Relaxed structures: Si0.4375Ge0.4375Sn0.125/Si on Si(001)

Each layer is strained to the substrate's lattice, and an alloy is one quasirandom cell.

Bulk Si0.4375Ge0.4375Sn0.125, strained in its (001) plane (14 Ge, 14 Si and 4 Sn atoms), relaxed in r2SCAN+rVV10:
32
Lattice="7.682 0 0 0 7.682 0 0 0 11.6666" pbc="T T T"
Ge 7.68 7.64 0.74
Ge 3.853 0.008 0.821
Si 7.637 3.888 0.781
Sn 3.877 3.801 0.863
Si 1.909 7.608 2.147
Si 1.776 3.938 2.206
Si 5.896 3.881 2.34
Ge 5.783 7.641 2.278
Sn 1.907 1.918 3.671
Ge 5.776 1.941 3.711
Si 5.787 5.745 3.717
Ge 1.896 5.783 3.684
Si 3.879 5.731 5.074
Si 7.644 5.772 5.124
Ge 7.609 1.915 5.24
Si 3.917 1.962 5.189
Si 3.854 3.878 6.537
Si 7.67 3.881 6.536
Si 7.646 7.644 6.514
Ge 3.882 7.656 6.514
Si 1.907 3.929 7.858
Ge 1.866 7.59 7.877
Ge 5.824 0.033 7.998
Ge 5.775 3.812 7.987
Si 1.79 5.729 9.31
Sn 1.905 1.943 9.433
Ge 5.862 5.765 9.368
Si 5.801 1.915 9.473
Sn 3.794 5.816 10.784
Ge 3.962 1.832 10.939
Ge 0.01 5.719 10.904
Ge 7.586 1.964 11.046

A superlattice of the two layers (20 Ge, 70 Si and 6 Sn atoms), relaxed in r2SCAN:
96
Lattice="7.682 0 0 0 7.682 0 0 0 33.7959" pbc="T T T"
Ge 3.837 7.638 0.744
Sn 3.858 3.868 0.775
Si 7.645 3.865 0.791
Ge 7.678 7.659 0.778
Si 1.928 7.572 2.143
Si 1.795 3.961 2.199
Si 5.863 3.864 2.306
Ge 5.747 7.656 2.259
Sn 1.941 1.913 3.628
Ge 5.745 1.944 3.7
Si 5.776 5.74 3.683
Ge 1.893 5.778 3.702
Si 3.884 5.726 5.068
Si 7.625 5.769 5.111
Ge 7.62 1.911 5.187
Si 3.91 1.961 5.197
Si 3.852 3.879 6.534
Si 7.667 3.869 6.509
Ge 3.881 7.651 6.511
Si 7.641 7.65 6.492
Si 1.899 3.928 7.843
Ge 1.858 7.59 7.867
Ge 5.826 0.038 7.989
Ge 5.778 3.807 7.973
Si 1.785 5.725 9.298
Sn 1.906 1.947 9.427
Ge 5.864 5.762 9.356
Si 5.801 1.918 9.466
Sn 3.792 5.804 10.776
Ge 3.967 1.835 10.937
Ge 0.01 5.714 10.897
Ge 7.584 1.969 11.041
Ge 0.002 7.639 12.392
Ge 3.858 0.005 12.478
Sn 3.886 3.798 12.544
Si 7.637 3.889 12.452
Si 1.909 7.62 13.799
Si 1.776 3.928 13.877
Ge 5.795 7.632 13.935
Si 5.906 3.889 14.028
Ge 1.9 5.793 15.324
Sn 1.895 1.911 15.356
Ge 5.799 1.927 15.371
Si 5.797 5.758 15.41
Si 3.858 5.759 16.737
Si 3.936 1.934 16.833
Si 7.681 5.789 16.796
Ge 7.602 1.9 16.948
Si 3.867 7.665 18.141
Si 3.863 3.869 18.156
Si 7.677 3.902 18.207
Si 7.671 7.623 18.25
Si 1.939 3.855 19.527
Si 1.951 7.673 19.532
Si 5.757 3.881 19.556
Si 5.743 7.649 19.57
Si 1.931 1.924 20.88
Si 5.76 1.927 20.882
Si 1.942 5.763 20.905
Si 5.747 5.762 20.95
Si 0.004 1.922 22.242
Si 3.844 1.925 22.251
Si 0.013 5.765 22.263
Si 3.834 5.761 22.293
Si 0.005 0.007 23.617
Si 3.839 0.011 23.626
Si 0.005 3.839 23.615
Si 3.839 3.834 23.625
Si 1.921 0.006 24.983
Si 5.763 0.004 24.978
Si 1.923 3.838 24.979
Si 5.761 3.84 24.975
Si 1.923 1.925 26.338
Si 5.758 1.924 26.337
Si 1.924 5.76 26.337
Si 5.757 5.76 26.336
Si 0.001 1.93 27.681
Si 3.837 1.919 27.703
Si 3.839 5.764 27.709
Si 7.681 5.752 27.687
Si 0.001 0.006 29.014
Si 3.834 0.006 29.075
Si 3.836 3.836 29.066
Si 7.681 3.835 29.058
Si 1.882 0.004 30.409
Si 5.792 0.014 30.389
Si 1.913 3.836 30.428
Si 5.763 3.827 30.419
Si 5.787 5.776 31.727
Si 1.889 1.91 31.791
Si 5.781 1.905 31.792
Si 1.883 5.77 31.772
Si 3.859 5.838 33.02
Si 3.833 1.83 33.093
Si 7.676 1.945 33.207
Si 7.648 5.737 33.158
